Relaxed point defects in Ti8Al4CN3 (P-3m1)

Each is one defect in a periodic cell, named by the atoms that it adds and removes. Nearby atoms may have rearranged, and its site needn't be the most stable one. Unless it was free, the lattice is the bulk crystal's, which may come from another functional.

One N vacancy (Al36C9N26Ti72), relaxed in r2SCAN:
143
Lattice="-8.9922 0 0 4.4961 -7.7874 0 0 0 27.2566" pbc="T T T"
C -2.997 -5.192 0
C 0 -5.192 0
C 2.997 -5.192 0
C -4.496 -2.596 0
C -1.499 -2.596 0
C 1.499 -2.596 0
C -5.995 0 0
C -2.997 0 0
C 0 0 0
Ti -4.496 -6.057 1.165
Ti -1.499 -6.057 1.165
Ti 1.499 -6.057 1.165
Ti -5.995 -3.461 1.165
Ti -2.997 -3.461 1.165
Ti 0 -3.461 1.165
Ti -7.493 -0.865 1.165
Ti -4.496 -0.865 1.165
Ti -1.499 -0.865 1.165
Al -2.998 -6.922 3.452
Al 0 -6.922 3.452
Al 2.998 -6.922 3.452
Al -4.496 -4.327 3.452
Al -1.499 -4.326 3.452
Al 1.499 -4.326 3.452
Al -5.995 -1.73 3.452
Al -2.997 -1.73 3.452
Al 0 -1.73 3.452
Ti -4.496 -6.058 5.694
Ti -1.499 -6.057 5.694
Ti 1.499 -6.057 5.694
Ti -5.995 -3.461 5.692
Ti -2.997 -3.461 5.692
Ti 0 -3.461 5.694
Ti -7.494 -0.865 5.694
Ti -4.496 -0.865 5.692
Ti -1.498 -0.865 5.694
N -2.997 -5.191 6.846
N 0 -5.192 6.848
N 2.997 -5.191 6.846
N -4.496 -2.596 6.844
N -1.499 -2.596 6.846
N 1.499 -2.596 6.846
N -5.994 0 6.846
N -2.998 0 6.846
N 0 0 6.848
Ti -2.997 -6.922 8.013
Ti 0 -6.923 8.01
Ti 2.997 -6.922 8.013
Ti -4.496 -4.325 8.005
Ti -1.499 -4.326 8.01
Ti 1.499 -4.326 8.01
Ti -5.994 -1.731 8.005
Ti -2.999 -1.731 8.005
Ti 0 -1.731 8.013
Al -4.496 -6.062 10.234
Al -1.509 -6.063 10.237
Al 1.509 -6.063 10.237
Al -5.995 -3.461 10.242
Al -2.997 -3.461 10.242
Al 0 -3.449 10.237
Al -7.498 -0.863 10.234
Al -4.496 -0.865 10.242
Al -1.495 -0.863 10.234
Ti -2.964 -6.903 12.45
Ti 0 -6.924 12.477
Ti 2.964 -6.903 12.45
Ti -4.496 -4.344 12.483
Ti -1.5 -4.326 12.477
Ti 1.5 -4.326 12.477
Ti 0 -1.769 12.45
Ti -6.01 -1.722 12.483
Ti -2.982 -1.722 12.483
N -2.997 -5.191 13.628
N 0 -5.192 13.636
N 2.997 -5.191 13.628
N -4.496 -2.596 13.621
N -1.499 -2.597 13.628
N 1.499 -2.597 13.628
N -5.994 0 13.628
N -2.999 0 13.628
Ti -1.514 -6.066 14.773
Ti 1.514 -6.066 14.773
Ti -4.496 -6.019 14.806
Ti -5.996 -3.462 14.78
Ti -2.996 -3.462 14.78
Ti 0 -3.443 14.773
Ti -7.46 -0.884 14.806
Ti -4.496 -0.864 14.78
Ti -1.532 -0.884 14.806
Al -3.002 -6.925 17.023
Al 0 -6.923 17.015
Al 3.002 -6.925 17.023
Al -4.496 -4.338 17.02
Al -1.499 -4.326 17.015
Al 1.499 -4.326 17.015
Al -6.005 -1.725 17.02
Al -2.987 -1.725 17.02
Al 0 -1.726 17.023
Ti -4.496 -6.056 19.244
Ti -5.995 -3.461 19.247
Ti -2.997 -3.461 19.247
Ti -7.493 -0.866 19.244
Ti -4.496 -0.865 19.247
Ti -1.499 -0.866 19.244
Ti -1.498 -6.056 19.251
Ti 1.498 -6.056 19.251
Ti 0 -3.462 19.251
N -2.998 -5.191 20.411
N 0 -5.192 20.413
N 2.998 -5.191 20.411
N -4.496 -2.596 20.409
N -1.499 -2.596 20.411
N 1.499 -2.596 20.411
N -5.994 0 20.411
N -2.998 0 20.411
N 0 0 20.409
Ti -2.998 -6.923 21.563
Ti 0 -6.922 21.564
Ti 2.998 -6.923 21.563
Ti -4.496 -4.327 21.562
Ti -1.499 -4.326 21.564
Ti 1.499 -4.326 21.564
Ti -5.995 -1.73 21.562
Ti -2.997 -1.73 21.562
Ti 0 -1.73 21.563
Al -4.496 -6.057 23.804
Al -1.499 -6.057 23.805
Al 1.499 -6.057 23.805
Al -5.995 -3.461 23.805
Al -2.998 -3.461 23.805
Al 0 -3.46 23.805
Al -7.494 -0.865 23.804
Al -4.496 -0.865 23.805
Al -1.499 -0.865 23.804
Ti -2.997 -6.922 26.092
Ti 0 -6.922 26.092
Ti 2.997 -6.922 26.092
Ti -4.496 -4.326 26.092
Ti -1.499 -4.326 26.092
Ti 1.499 -4.326 26.092
Ti -5.995 -1.731 26.092
Ti -2.997 -1.731 26.092
Ti 0 -1.731 26.092
